Hexagonal FrSnAs from first principles

The starting structure is a guess, made by putting other elements into another crystal's structure, with its cell estimated from like compounds, by learned potentials and a fit to DFT's volumes.

Structure relaxed by r2SCAN in our DFT code. Also run on that structure: the hybrid HSE06 (VASP) and r2SCAN+rVV10+SOC (our DFT code). Relaxed separately: PBEsol (our DFT code).

Computing times, on virtual CPUs of a shared AMD EPYC server
Method | k-points | One run
r2SCAN (our DFT code) | 7×7×2 | 43 s on 1 CPU
r2SCAN (VASP) | 7×7×2 | not given
PBEsol (our DFT code) | 7×7×2 | 24 s on 1 CPU
r2SCAN+rVV10+SOC (our DFT code) | 7×7×2 | 75 s on 2 CPUs
HSE06 (VASP) | 4×4×1 | not given
HSE06 (our DFT code) | 4×4×1 | 51 s on 1 CPU
HISS+SOC (our DFT code) | 4×4×1 | 8 min on 2 CPUs
One run is the wall time to compute the 6-atom cell from scratch, at fixed geometry with those k-points, plus any analysis of its bands, orbitals and charges, which differs between methods. Semilocal runs correct the energies, forces and stresses of HSE06 (VASP), HSE06 (our DFT code) and HISS+SOC (our DFT code) for a coarse k-mesh, and a single run's time leaves them out.

The HSE06 k-mesh is coarse, which can put its gap about 0.1 eV off.

The crystal is hexagonal (P63mc). Its primitive cell in extended XYZ format, in Å:
6
Lattice="4.2564 0 0 -2.1282 3.6861 0 0 0 14.2847" pbc="T T T"
As 0 2.457 4.479
As 2.128 1.229 11.622
Sn 0 0 3.209
Sn 0 0 10.351
Fr 0 2.457 14.275
Fr 2.128 1.229 7.132

Band gap (eV): r2SCAN gives 0.44, HSE06 gives 0.49, PBEsol gives 0.42, r2SCAN+rVV10+SOC gives 0.31
Formation energy (eV/atom): r2SCAN gives −0.432, PBEsol gives −0.341
Volume per atom (Å³): r2SCAN gives 37.35, PBEsol gives 35.82
Bulk modulus (GPa): PBEsol gives 27
Harmonic-mean electron mass (m_e): r2SCAN gives 0.324, HSE06 gives 0.237, PBEsol gives 0.784, r2SCAN+rVV10+SOC gives 0.225
Harmonic-mean hole mass (m_e): r2SCAN gives 0.24, HSE06 gives 0.22, PBEsol gives 0.20, r2SCAN+rVV10+SOC gives 0.15
Shear modulus (GPa): PBEsol gives 16
Debye temperature from elasticity (K): PBEsol gives 157
Highest TO phonon at Γ (cm⁻¹): PBEsol gives 201

In r2SCAN the gap is indirect; the conduction edge is mainly Sn p and As p.

At 0 K, PBEsol finds no imaginary vibration at the zone centre.